Relaxed surfaces of Zr4Ta2C5 (C2/m)

Miller indices refer to the conventional cell with roughly a = 5.7 Å, b = 9.8 Å, c = 5.7 Å, beta = 110.9°. A slab's termination, or an adsorbate's site, needn't be the most stable one. Unless it was free, the lattice is the bulk crystal's, which may come from another functional.

A (131) slab (25 C, 10 Ta and 20 Zr atoms), relaxed in r2SCAN:
55
Lattice="7.2588 0 0 3.0181 8.8977 0 0 0 24.2983" pbc="T T F"
Zr 5.177 0.734 7.531
C 1.606 4.435 7.524
Zr 6.68 5.16 7.547
C 3.175 8.852 7.463
C 2.992 1.474 7.602
C 5.774 3.003 7.553
Zr 9.5 6.71 7.622
C 7.326 7.439 7.557
Zr 8 2.216 7.651
Ta 3.668 3.478 7.767
Ta 5.328 8.363 7.771
C 3.75 3.664 9.809
Zr 1.548 4.463 9.841
C 6.627 5.188 9.804
C 5.257 8.166 9.828
Zr 3.037 8.888 9.838
C 7.983 2.243 9.907
Ta 5.962 3.131 9.889
Zr 4.396 5.938 9.924
C 9.487 6.693 9.851
Ta 7.347 7.232 9.874
Zr 2.863 1.524 9.966
C 0 0 12.149
C 5.869 2.956 12.101
Zr 3.726 3.674 12.121
Ta 2.335 6.843 12.142
C 7.407 7.4 12.059
Zr 5.233 8.156 12.089
Zr 5.044 0.742 12.21
C 2.87 1.498 12.239
Ta 7.942 2.055 12.156
Zr 6.551 5.224 12.177
C 4.408 5.942 12.197
Zr 7.414 7.374 14.332
Ta 2.93 1.666 14.424
C 0.79 2.204 14.447
Zr 5.881 2.96 14.374
Ta 4.315 5.766 14.409
C 2.294 6.654 14.392
Zr 7.24 0.01 14.461
C 5.02 0.731 14.47
C 3.65 3.71 14.494
Zr 8.729 4.434 14.457
C 6.527 5.234 14.489
Ta 4.949 0.534 16.527
Ta 6.609 5.42 16.531
Zr 2.277 6.682 16.647
C 2.951 1.458 16.741
Zr 0.777 2.187 16.677
C 4.503 5.894 16.745
C 7.285 7.424 16.696
C 7.102 0.046 16.836
Zr 3.597 3.738 16.752
C 8.671 4.462 16.775
Zr 5.1 8.163 16.767

A (10-1) slab (25 C, 10 Ta and 20 Zr atoms), relaxed in r2SCAN:
55
Lattice="6.4624 0 0 0 9.7492 0 0 0 24.8003" pbc="T T F"
C 1.615 1.531 7.654
C 4.84 1.543 7.675
Zr 6.425 3.123 7.742
Zr 6.425 6.626 7.742
C 1.615 8.218 7.654
C 4.84 8.206 7.675
Ta 3.208 0 7.823
Zr 3.261 3.113 7.765
C 4.852 4.875 7.77
Zr 3.261 6.636 7.765
Ta 0.009 0 7.971
Ta 4.851 4.875 9.865
C 0.001 3.309 10.022
C 3.233 3.327 10.019
C 0.001 6.44 10.022
C 3.233 6.422 10.019
C 0.002 0 10.097
Zr 1.613 1.684 10.064
Zr 4.858 1.694 10.093
Zr 1.613 8.065 10.064
Zr 4.858 8.055 10.093
Ta 1.61 4.875 10.226
Ta 0.009 0 12.193
C 4.855 1.549 12.4
C 1.624 1.586 12.4
Zr 0.018 3.174 12.411
Zr 3.23 3.174 12.389
C 1.624 4.875 12.4
Zr 0.018 6.575 12.411
Zr 3.23 6.575 12.389
C 1.624 8.163 12.4
C 4.855 8.2 12.4
Ta 3.239 0 12.607
Ta 1.638 4.875 14.574
C 3.246 0 14.703
Zr 1.635 1.684 14.737
Zr 4.853 1.694 14.707
Zr 1.635 8.065 14.737
Zr 4.853 8.055 14.707
C 0.015 3.327 14.782
C 3.246 3.309 14.779
C 0.015 6.422 14.782
C 3.246 6.44 14.779
Ta 4.859 4.875 14.936
Ta 3.239 0 16.83
Ta 0.04 0 16.978
Zr 6.449 3.113 17.035
C 4.858 4.875 17.03
Zr 6.449 6.636 17.035
C 1.633 1.531 17.146
C 4.87 1.543 17.126
Zr 3.286 3.123 17.058
Zr 3.286 6.626 17.058
C 1.633 8.218 17.146
C 4.87 8.206 17.126
